Relaxed crystal structures

Na2Sn2O5 (Cmcm), relaxed in r2SCAN:
{"group": "Cmcm", "cell": {"a": 3.088, "b": 11.095, "c": 12.987}, "sites": [["Na", "4a", 0, 0, 0], ["Na", "4c", 0, 0.5193, 0.25], ["Sn", "8f", 0, 0.2691, 0.1139], ["O", "4c", 0, 0.1801, 0.25], ["O", "8f", 0, 0.3381, 0.5489], ["O", "8f", 0, 0.1146, 0.6406]]}

Li2Pb2O5 (C2/m), relaxed in r2SCAN:
{"group": "C2/m", "cell": {"a": 5.602, "b": 16.324, "c": 5.264, "beta": 109.84}, "sites": [["Li", "2a", 0, 0, 0], ["Li", "2d", 0, 0.5, 0.5], ["Li", "4h", 0, 0.0813, 0.5], ["Pb", "4g", 0, 0.1947, 0], ["Pb", "4g", 0, 0.403, 0], ["O", "4i", 0.2301, 0.5, 0.2633], ["O", "8j", 0.2424, 0.3021, 0.2232], ["O", "8j", 0.2365, 0.0945, 0.2214]]}

Na2Ge2O5 (P4/nmm), relaxed in r2SCAN:
{"group": "P4/nmm", "origin": 2, "cell": {"a": 6.402, "c": 5.292}, "sites": [["Na", "4e", 0, 0, 0.5], ["Ge", "2a", 0.75, 0.25, 0], ["Ge", "2c", 0.25, 0.25, 0.0641], ["O", "8i", 0.25, 0.5288, 0.1943], ["O", "2c", 0.25, 0.25, 0.739]]}

Li2Ge2O5 (P4/nmm), relaxed in r2SCAN:
{"group": "P4/nmm", "origin": 2, "cell": {"a": 6.309, "c": 4.671}, "sites": [["Li", "4e", 0, 0, 0.5], ["Ge", "2a", 0.75, 0.25, 0], ["Ge", "2c", 0.25, 0.25, 0.0936], ["O", "8i", 0.25, 0.5321, 0.2314], ["O", "2c", 0.25, 0.25, 0.7264]]}

Li2Ge2O5 (Pmn21), relaxed in r2SCAN:
{"group": "Pmn2_1", "cell": {"a": 6.308, "b": 4.683, "c": 6.315}, "sites": [["Li", "4b", 0.2262, 0.5401, 0.025], ["Ge", "2a", 0, -0.002, 0.7491], ["Ge", "2a", 0, 0.097, 0.2427], ["O", "4b", 0.2817, 0.233, 0.2483], ["O", "2a", 0, 0.2219, 0.5273], ["O", "2a", 0, 0.2386, 0.9615], ["O", "2a", 0, 0.7327, 0.2118]]}

Na2Pb2O5 (Cmcm), relaxed in r2SCAN:
{"group": "Cmcm", "cell": {"a": 3.228, "b": 11.206, "c": 13.583}, "sites": [["Na", "4a", 0, 0, 0], ["Na", "4c", 0, 0.5181, 0.25], ["Pb", "8f", 0, 0.2674, 0.1147], ["O", "4c", 0, 0.1703, 0.25], ["O", "8f", 0, 0.344, 0.5482], ["O", "8f", 0, 0.1096, 0.6414]]}

Na2Ge2O5 (P21/c), relaxed in r2SCAN:
{"group": "P2_1/c", "cell": {"a": 8.387, "b": 4.929, "c": 12.588, "beta": 103.04}, "sites": [["Na", "4e", 0.3803, 0.7526, 0.4479], ["Na", "4e", 0.1409, 0.2125, 0.4748], ["Ge", "4e", 0.0243, 0.1644, 0.178], ["Ge", "4e", 0.4004, 0.299, 0.2775], ["O", "4e", 1.0135, 0.8101, 0.202], ["O", "4e", 0.4369, 0.6548, 0.2721], ["O", "4e", 0.2283, 0.236, 0.1697], ["O", "4e", 0.3877, 0.2264, 0.408], ["O", "4e", 0.1031, 0.7397, 0.4435]]}
